Relaxed structures from a DFT study of benzene adsorbed on hydroxylated monoclinic HfO2(-111), with 2.3 terminal OH and 2.3 bridging OH per nm²

They can include metastable forms and reference structures, such as a clean host or a free molecule. Learned potentials proposed many of the starting structures, and made any amorphous part.

A slab (C6H18Hf36O78), relaxed in r2SCAN+rVV10 with the first 45 atoms held:
138
Lattice="11.8704 0 0 -4.9449 11.0328 0 0 0 32" pbc="T T F"
H 5.751 0.775 5.004
H 0.148 4.439 5
H 6.411 8.122 5.001
O 6.536 0.742 5.556
O 0.933 4.409 5.553
O 7.196 8.091 5.554
H 7.313 2.317 5.789
H 1.708 5.995 5.787
H -3.897 9.674 5.787
O 7.827 3.063 6.194
O 2.221 6.74 6.193
O -3.384 10.418 6.194
O 10.59 0.437 6.717
O 4.985 4.115 6.717
O -0.62 7.793 6.717
O 4.18 0.523 6.891
O -1.425 4.201 6.891
O 4.84 7.878 6.891
O 1.743 1.992 7.309
Hf 9.5 2.307 7.263
O 8.008 5.67 7.308
Hf 3.895 5.984 7.263
O 2.403 9.348 7.307
Hf -1.71 9.662 7.263
Hf 6.26 0.164 7.485
O 8.253 0.694 7.528
Hf 3.756 2.563 7.468
Hf 0.655 3.841 7.484
O 2.648 4.372 7.528
Hf -1.849 6.241 7.467
Hf 6.92 7.519 7.484
O -2.957 8.05 7.527
Hf 4.416 9.918 7.467
Hf 0.508 0.409 7.787
Hf 6.774 4.087 7.787
Hf 1.168 7.764 7.787
O 5.817 2.115 8.188
O 0.213 5.793 8.187
O 6.478 9.47 8.187
O -0.555 2.245 8.378
O 5.71 5.923 8.378
O 0.104 9.6 8.378
O 8.502 3.201 8.729
O 2.897 6.879 8.728
O -2.708 10.556 8.728
O 3.699 2.765 9.435
O -1.908 6.442 9.433
O 4.358 10.119 9.435
O 6.612 0.148 9.79
O 1.009 3.823 9.787
O 7.273 7.503 9.786
O 0.205 0.297 9.938
O 6.47 3.976 9.938
O 0.864 7.658 9.94
Hf 5.491 1.976 10.296
Hf -0.114 5.654 10.294
Hf 6.152 9.332 10.295
Hf -0.268 2.275 10.543
Hf 5.997 5.953 10.546
O 4.223 0.413 10.615
O -1.381 4.09 10.617
O 4.886 7.769 10.62
Hf 0.389 9.636 10.566
O 9.624 1.681 10.674
O 4.02 5.359 10.676
Hf 2.904 7.175 10.75
O -1.585 9.034 10.681
Hf 8.51 3.494 10.752
Hf -2.695 10.847 10.755
Hf 8.36 0.119 10.986
Hf 2.757 3.797 10.985
Hf -2.85 7.47 10.983
O 1.772 1.788 11.357
O 8.034 5.469 11.355
O 2.424 9.151 11.358
O 7.234 1.95 11.509
O 1.631 5.633 11.497
O -3.974 9.305 11.509
O -1.055 6.683 11.841
O 5.215 10.363 11.845
O 4.556 3.003 11.851
O -0.281 2.531 12.57
O 5.984 6.206 12.577
O 0.372 9.911 12.603
O 8.802 3.522 12.921
O 3.2 7.199 12.918
O -2.399 10.867 12.936
O 2.42 3.67 13.071
O -3.182 7.329 13.077
O 3.091 11.015 13.083
Hf 1.467 1.675 13.503
Hf 7.734 5.355 13.514
Hf 2.127 9.036 13.506
O -0.01 5.068 13.735
O 6.26 8.743 13.744
O 5.604 1.391 13.8
Hf 7.595 1.924 13.809
Hf 4.495 3.217 13.813
Hf 1.984 5.605 13.795
Hf -1.111 6.885 13.804
Hf -3.614 9.273 13.797
Hf 5.158 10.561 13.807
O 0.249 0.084 14.023
Hf -1.258 3.468 14.028
O 6.514 3.769 14.013
Hf 5.006 7.142 14.036
O 0.901 7.447 13.997
Hf -0.608 10.835 14.108
O 9.68 1.565 14.401
O 4.055 5.246 14.413
O -1.546 8.9 14.41
O 3.256 1.689 14.513
O -2.342 5.34 14.574
O 3.927 9.017 14.568
O 0.416 2.719 15.091
O 6.677 6.381 15.098
O 1.122 10.046 15.101
H 0.94 3.469 15.482
H 7.199 7.138 15.488
H 1.653 10.789 15.485
O 7.385 1.327 15.749
O 1.703 5.012 15.728
O 7.978 8.622 15.722
H 8.224 1.277 16.216
H 2.523 4.945 16.226
H -3.073 8.508 16.212
H -1.037 9.859 16.897
H -3.43 10.552 17.059
C -1.3 10.894 17.1
C 2.306 0.242 17.222
H 5.697 0.514 17.234
C 4.657 0.797 17.309
C 1.989 1.55 17.559
C 4.332 2.113 17.627
H 0.952 1.845 17.652
C 3 2.484 17.763
H 5.125 2.835 17.787
H 2.741 3.5 18.041

A slab (C6H18Hf36O78), relaxed in r2SCAN+rVV10 with the first 45 atoms held:
138
Lattice="11.8704 0 0 -4.9449 11.0328 0 0 0 32" pbc="T T F"
H 5.751 0.775 5.004
H 0.148 4.439 5
H 6.411 8.122 5.001
O 6.536 0.742 5.556
O 0.933 4.409 5.553
O 7.196 8.091 5.554
H 7.313 2.317 5.789
H 1.708 5.995 5.787
H -3.897 9.674 5.787
O 7.827 3.063 6.194
O 2.221 6.74 6.193
O -3.384 10.418 6.194
O 10.59 0.437 6.717
O 4.985 4.115 6.717
O -0.62 7.793 6.717
O 4.18 0.523 6.891
O -1.425 4.201 6.891
O 4.84 7.878 6.891
O 1.743 1.992 7.309
Hf 9.5 2.307 7.263
O 8.008 5.67 7.308
Hf 3.895 5.984 7.263
O 2.403 9.348 7.307
Hf -1.71 9.662 7.263
Hf 6.26 0.164 7.485
O 8.253 0.694 7.528
Hf 3.756 2.563 7.468
Hf 0.655 3.841 7.484
O 2.648 4.372 7.528
Hf -1.849 6.241 7.467
Hf 6.92 7.519 7.484
O -2.957 8.05 7.527
Hf 4.416 9.918 7.467
Hf 0.508 0.409 7.787
Hf 6.774 4.087 7.787
Hf 1.168 7.764 7.787
O 5.817 2.115 8.188
O 0.213 5.793 8.187
O 6.478 9.47 8.187
O -0.555 2.245 8.378
O 5.71 5.923 8.378
O 0.104 9.6 8.378
O 8.502 3.201 8.729
O 2.897 6.879 8.728
O -2.708 10.556 8.728
O 3.698 2.766 9.435
O -1.903 6.45 9.44
O 4.359 10.12 9.433
O 6.613 0.147 9.783
O 1.006 3.83 9.789
O 7.278 7.502 9.792
O 0.206 0.299 9.938
O 6.471 3.977 9.938
O 0.865 7.653 9.941
Hf 5.49 1.976 10.295
Hf -0.12 5.66 10.307
Hf 6.154 9.33 10.296
Hf -0.267 2.278 10.543
Hf 5.999 5.955 10.545
Hf 0.393 9.631 10.547
O 4.225 0.413 10.615
O -1.382 4.092 10.618
O 4.885 7.768 10.616
O 9.626 1.682 10.675
O 4.019 5.359 10.675
O -1.582 9.035 10.684
Hf 8.51 3.494 10.752
Hf 2.907 7.172 10.751
Hf -2.698 10.85 10.751
Hf 8.361 0.119 10.981
Hf 2.755 3.796 10.984
Hf -2.842 7.469 11.003
O 1.769 1.795 11.352
O 8.037 5.47 11.359
O 2.431 9.15 11.353
O 7.234 1.948 11.502
O 1.63 5.628 11.511
O -3.969 9.305 11.504
O 4.55 3.007 11.846
O 5.21 10.366 11.841
O -1.056 6.674 11.879
O -0.274 2.545 12.573
O 5.983 6.206 12.575
O 0.385 9.898 12.577
O 8.797 3.512 12.915
O 3.202 7.204 12.918
O -2.407 10.891 12.92
O 2.424 3.657 13.082
O -3.185 7.331 13.103
O 3.088 11.014 13.08
Hf 1.472 1.683 13.509
Hf 7.732 5.354 13.51
Hf 2.132 9.038 13.505
O 5.595 1.393 13.743
O 6.247 8.747 13.712
Hf 7.588 1.925 13.801
Hf 4.494 3.211 13.809
O -0.007 5.072 13.788
Hf 1.989 5.605 13.796
Hf -3.623 9.289 13.798
Hf 5.153 10.564 13.805
Hf -1.119 6.89 13.865
O 0.236 0.101 13.989
Hf -1.264 3.461 14.033
O 6.507 3.77 14.013
Hf 5.009 7.148 14.032
O 0.909 7.452 14
Hf -0.602 10.821 14.039
O 9.662 1.568 14.41
O 4.063 5.246 14.399
O -1.554 8.936 14.39
O 3.263 1.666 14.577
O -2.358 5.308 14.567
O 3.922 9.019 14.578
O 0.415 2.706 15.103
O 6.685 6.4 15.101
O 1.092 10.077 15.092
H 0.94 3.447 15.499
H 7.194 7.165 15.484
H 1.607 10.834 15.485
O 7.308 1.33 15.733
O 1.744 5.004 15.733
O 7.921 8.732 15.713
H 2.554 4.948 16.247
H 8.108 1.281 16.263
H -3.193 8.67 16.306
H -0.269 5.84 16.447
H 1.106 7.85 16.719
C -0.69 6.703 16.957
C 0.114 7.823 17.149
H 9.264 5.8 17.331
C -1.975 6.665 17.496
C -0.366 8.91 17.868
H 0.256 9.787 17.999
C -2.445 7.741 18.241
C -1.642 8.866 18.42
H -3.441 7.713 18.666
H -2.016 9.71 18.988

A slab (C6H18Hf36O78), relaxed in r2SCAN+rVV10 with the first 45 atoms held:
138
Lattice="11.8704 0 0 -4.9449 11.0328 0 0 0 32" pbc="T T F"
H 5.751 0.775 5.004
H 0.148 4.439 5
H 6.411 8.122 5.001
O 6.536 0.742 5.556
O 0.933 4.409 5.553
O 7.196 8.091 5.554
H 7.313 2.317 5.789
H 1.708 5.995 5.787
H -3.897 9.674 5.787
O 7.827 3.063 6.194
O 2.221 6.74 6.193
O -3.384 10.418 6.194
O 10.59 0.437 6.717
O 4.985 4.115 6.717
O -0.62 7.793 6.717
O 4.18 0.523 6.891
O -1.425 4.201 6.891
O 4.84 7.878 6.891
O 1.743 1.992 7.309
Hf 9.5 2.307 7.263
O 8.008 5.67 7.308
Hf 3.895 5.984 7.263
O 2.403 9.348 7.307
Hf -1.71 9.662 7.263
Hf 6.26 0.164 7.485
O 8.253 0.694 7.528
Hf 3.756 2.563 7.468
Hf 0.655 3.841 7.484
O 2.648 4.372 7.528
Hf -1.849 6.241 7.467
Hf 6.92 7.519 7.484
O -2.957 8.05 7.527
Hf 4.416 9.918 7.467
Hf 0.508 0.409 7.787
Hf 6.774 4.087 7.787
Hf 1.168 7.764 7.787
O 5.817 2.115 8.188
O 0.213 5.793 8.187
O 6.478 9.47 8.187
O -0.555 2.245 8.378
O 5.71 5.923 8.378
O 0.104 9.6 8.378
O 8.502 3.201 8.729
O 2.897 6.879 8.728
O -2.708 10.556 8.728
O 3.697 2.766 9.435
O -1.904 6.45 9.44
O 4.359 10.119 9.433
O 6.612 0.146 9.783
O 1.006 3.83 9.789
O 7.277 7.502 9.792
O 0.205 0.298 9.938
O 6.47 3.977 9.938
O 0.865 7.653 9.941
Hf 5.489 1.976 10.295
Hf -0.12 5.66 10.307
Hf 6.153 9.33 10.296
Hf -0.268 2.277 10.543
Hf 5.998 5.955 10.545
Hf 0.392 9.631 10.547
O 4.224 0.412 10.616
O -1.383 4.091 10.619
O 4.885 7.768 10.617
O 9.625 1.681 10.674
O 4.018 5.359 10.675
O -1.582 9.035 10.684
Hf 8.509 3.493 10.752
Hf 2.906 7.172 10.751
Hf -2.699 10.85 10.751
Hf 8.361 0.118 10.982
Hf 2.754 3.796 10.984
Hf -2.843 7.469 11.003
O 1.769 1.795 11.351
O 8.036 5.47 11.359
O 2.431 9.149 11.354
O 7.232 1.946 11.501
O 1.629 5.628 11.512
O -3.97 9.305 11.504
O 4.549 3.007 11.846
O 5.209 10.366 11.841
O -1.056 6.675 11.879
O -0.276 2.543 12.573
O 5.981 6.205 12.575
O 0.385 9.896 12.577
O 8.795 3.509 12.913
O 3.199 7.204 12.92
O -2.409 10.891 12.919
O 2.422 3.657 13.083
O -3.187 7.329 13.102
O 3.087 11.013 13.081
Hf 1.47 1.682 13.509
Hf 7.73 5.352 13.509
Hf 2.13 9.037 13.507
O 5.593 1.392 13.742
O 6.246 8.746 13.714
Hf 7.586 1.924 13.801
Hf 4.492 3.21 13.809
O -0.007 5.071 13.787
Hf 1.987 5.604 13.798
Hf -3.623 9.287 13.799
Hf 5.152 10.563 13.805
Hf -1.121 6.888 13.864
O 0.235 0.099 13.99
Hf -1.265 3.459 14.031
O 6.505 3.768 14.013
Hf 5.007 7.147 14.032
O 0.908 7.452 14.009
Hf -0.604 10.821 14.037
O 9.66 1.566 14.41
O 4.061 5.245 14.4
O -1.555 8.935 14.383
O 3.261 1.665 14.577
O -2.359 5.305 14.562
O 3.921 9.018 14.578
O 0.413 2.704 15.102
O 6.684 6.398 15.101
O 1.086 10.076 15.097
H 0.938 3.446 15.499
H 7.194 7.16 15.487
H 1.602 10.834 15.487
O 7.306 1.329 15.733
O 1.74 4.999 15.734
O 7.923 8.729 15.714
H 8.105 1.278 16.264
H 2.549 4.947 16.25
H -3.199 8.672 16.318
H -0.221 5.863 16.451
H 0.91 8.027 16.717
C -0.736 6.671 16.965
C -0.067 7.877 17.155
H 9.335 5.553 17.344
C -2.006 6.484 17.51
C -0.668 8.898 17.884
H -0.149 9.841 18.018
C -2.595 7.495 18.259
C -1.926 8.704 18.442
H 8.289 7.351 18.684
H -2.394 9.496 19.015
